Relaxed point defects in Ni3As2O8 (P21/c)

Each is one defect in a periodic cell, named by the atoms that it adds and removes. Nearby atoms may have rearranged, and its site needn't be the most stable one. Unless it was free, the lattice is the bulk crystal's, which may come from another functional.

One O vacancy (As16Ni24O63), relaxed in r2SCAN+U:
103
Lattice="5.7744 -9.5736 0.1451 0 -19.1472 0 17.0664 -19.1472 -9.7643" pbc="T T T"
Ni 20.641 -41.817 -9.329
O 17.677 -35.869 -9.274
O 20.857 -35.755 -9.323
Ni 20.632 -32.246 -9.321
O 17.671 -26.3 -9.279
O 20.861 -26.18 -9.321
Ni 17.885 -39.482 -9.153
Ni 17.89 -29.922 -9.165
As 16.325 -35.03 -8.573
O 16.338 -33.349 -8.57
As 16.321 -25.462 -8.567
O 16.336 -23.781 -8.574
O 16.367 -38.204 -8.535
O 16.369 -28.642 -8.532
O 19.33 -28.71 -8.355
O 19.311 -43.169 -8.33
O 19.34 -38.278 -8.346
O 19.31 -33.596 -8.327
O 15 -30.982 -7.831
O 15 -21.401 -7.836
As 14.967 -29.288 -7.727
As 14.966 -19.705 -7.732
Ni 17.947 -37.007 -7.539
Ni 17.95 -27.435 -7.54
O 17.788 -40.467 -7.414
O 17.784 -30.906 -7.415
O 16.472 -35.683 -7.015
O 16.471 -26.125 -7.017
Ni 16.317 -32.229 -6.879
Ni 16.321 -22.664 -6.878
As 13.525 -34.062 -6.844
As 13.535 -24.488 -6.84
O 13.487 -26.181 -6.739
O 13.5 -16.609 -6.747
O 14.93 -33.483 -6.073
O 14.969 -28.832 -6.09
O 14.937 -23.927 -6.068
O 14.946 -19.237 -6.104
O 12.118 -33.426 -6.045
As 12.157 -30.233 -6.005
O 12.169 -28.556 -5.993
O 12.121 -23.838 -6.042
As 12.189 -20.669 -6.015
O 12.14 -18.993 -5.983
Ni 10.601 -25.127 -5.421
Ni 10.609 -15.611 -5.375
O 10.814 -31.077 -5.299
O 10.834 -21.457 -5.256
O 13.396 -30.976 -5.12
Ni 13.667 -27.423 -5.094
O 13.422 -21.407 -5.128
Ni 13.599 -17.845 -5.086
Ni 9.217 -30.024 -4.522
O 9.437 -26.509 -4.501
Ni 9.191 -20.482 -4.542
O 9.457 -16.946 -4.472
O 12.03 -26.398 -4.316
O 12.012 -16.83 -4.326
Ni 12.228 -32.36 -4.204
Ni 12.247 -22.776 -4.199
O 10.687 -28.915 -3.618
As 10.679 -27.235 -3.616
O 10.718 -24.048 -3.582
As 10.693 -17.869 -3.643
O 10.717 -14.474 -3.571
O 7.851 -28.685 -3.527
O 7.907 -23.985 -3.548
O 7.955 -19.119 -3.535
O 7.901 -14.411 -3.537
O 9.341 -31.294 -2.88
O 9.36 -21.7 -2.897
Ni 6.476 -25.301 -2.759
As 9.307 -23.411 -2.787
As 9.314 -13.845 -2.776
Ni 6.531 -15.688 -2.736
O 6.372 -21.796 -2.608
O 6.353 -12.209 -2.604
O 5.054 -17.008 -2.204
O 5.051 -7.462 -2.245
Ni 4.894 -20.478 -2.081
Ni 4.885 -10.93 -2.049
As 7.874 -28.205 -1.898
As 7.902 -18.636 -1.904
O 7.843 -26.517 -1.789
O 7.845 -16.951 -1.786
O 3.504 -19.21 -1.276
O 3.535 -14.292 -1.302
O 3.542 -9.648 -1.3
O 3.523 -4.732 -1.288
O 6.503 -24.141 -1.056
As 6.518 -22.464 -1.056
O 6.495 -19.281 -1.108
O 6.464 -9.719 -1.107
O 6.505 -14.558 -1.05
As 6.524 -12.881 -1.047
Ni 4.957 -17.996 -0.47
Ni 4.97 -8.391 -0.506
O 1.984 -21.723 -0.303
O 5.173 -21.614 -0.348
Ni 2.201 -15.67 -0.301
O 1.986 -12.159 -0.313
O 5.168 -12.042 -0.346
Ni 2.207 -6.098 -0.291
